Relaxed crystal structures

BaCo2O4 (C2), relaxed in r2SCAN+U:
{"group": "C2", "cell": {"a": 9.656, "b": 5.126, "c": 8.969, "beta": 94.33}, "sites": [["Ba", "4c", 0.0208, 0, 0.2375], ["Co", "4c", 0.1574, 0.4675, 0.5482], ["Co", "4c", 0.1651, 0.5081, 0.9456], ["O", "2a", 0, 0.6388, 0], ["O", "2b", 0, 0.2689, 0.5], ["O", "4c", 0.1455, 0.579, 0.7433], ["O", "4c", 0.1667, 0.1548, 0.9947], ["O", "4c", 0.1953, 0.7251, 0.4239]]}

Ba2Co2O5 (Ima2), relaxed in r2SCAN+U:
{"group": "Ima2", "cell": {"a": 17.063, "b": 5.638, "c": 5.591}, "sites": [["Ba", "8c", 0.1118, 0.0018, 0.5], ["Co", "4a", 0, 0, -0.0003], ["Co", "4b", 0.25, 0.9367, -0.0234], ["O", "8c", 0.9986, 0.2512, 0.2482], ["O", "8c", 0.1509, 0.0254, 0.0086], ["O", "4b", 0.25, 0.85, 0.6496]]}

Ba2Co2O5 (C2/c), relaxed in r2SCAN+U:
{"group": "I2/a", "cell": {"a": 15.693, "b": 5.823, "c": 5.757, "beta": 90.12}, "sites": [["Ba", "8f", 0.1195, 0.9944, 0.5005], ["Co", "4a", 0, 0, 0], ["Co", "4e", 0.25, 0.9575, 0], ["O", "8f", 0.9932, 0.2243, 0.2254], ["O", "8f", 0.1409, 0.0549, -0.0022], ["O", "4c", 0.25, 0.75, 0.75]]}

Ba2Co2O5 (C2/c), relaxed in PBE+U:
{"group": "I2/a", "cell": {"a": 15.866, "b": 5.891, "c": 5.8, "beta": 90.12}, "sites": [["Ba", "8f", 0.1197, 0.9947, 0.5008], ["Co", "4a", 0, 0, 0], ["Co", "4e", 0.25, 0.9584, 0], ["O", "8f", 0.992, 0.2218, 0.2236], ["O", "8f", 0.142, 0.0613, -0.002], ["O", "4c", 0.25, 0.75, 0.75]]}

Ba2Co2O5 (Pba2), relaxed in r2SCAN+U:
{"group": "Pba2", "cell": {"a": 5.439, "b": 10.255, "c": 5.205}, "sites": [["Ba", "4c", 0.2398, 0.3769, 0], ["Co", "4c", 0.1687, 0.1488, 0.499], ["O", "2a", 0, 0, 0.6142], ["O", "4c", 0.0381, 0.7185, 0.626], ["O", "4c", 0.2265, 0.1272, 0.1564]]}

Ba2Co2O5 (P-1), relaxed in r2SCAN+U:
{"group": "P-1", "cell": {"a": 5.704, "b": 5.785, "c": 16.329, "alpha": 86.98, "beta": 89.42, "gamma": 89.63}, "sites": [["Ba", "2i", 0.001, 0.519, 0.388], ["Ba", "2i", 0.0051, 0.5207, 0.8825], ["Ba", "2i", 0.4912, 0.9823, 0.6168], ["Ba", "2i", 0.4971, 0.9865, 0.1121], ["Co", "1a", 0, 0, 0], ["Co", "1b", 0, 0, 0.5], ["Co", "1e", 0.5, 0.5, 0], ["Co", "1h", 0.5, 0.5, 0.5], ["Co", "2i", 0.0044, 0.0471, 0.7666], ["Co", "2i", 0.4958, 0.5541, 0.2651], ["O", "2i", 0.0017, 0.9997, 0.1241], ["O", "2i", 0.044, 0.7911, 0.7169], ["O", "2i", 0.2326, 0.2246, 0.504], ["O", "2i", 0.233, 0.7743, 0.4966], ["O", "2i", 0.2467, 0.2343, 0.7421], ["O", "2i", 0.2578, 0.7982, 0.2633], ["O", "2i", 0.2631, 0.7315, 0.0022], ["O", "2i", 0.2646, 0.2698, 0.9965], ["O", "2i", 0.4778, 0.4229, 0.1719], ["O", "2i", 0.4962, 0.4836, 0.3746]]}
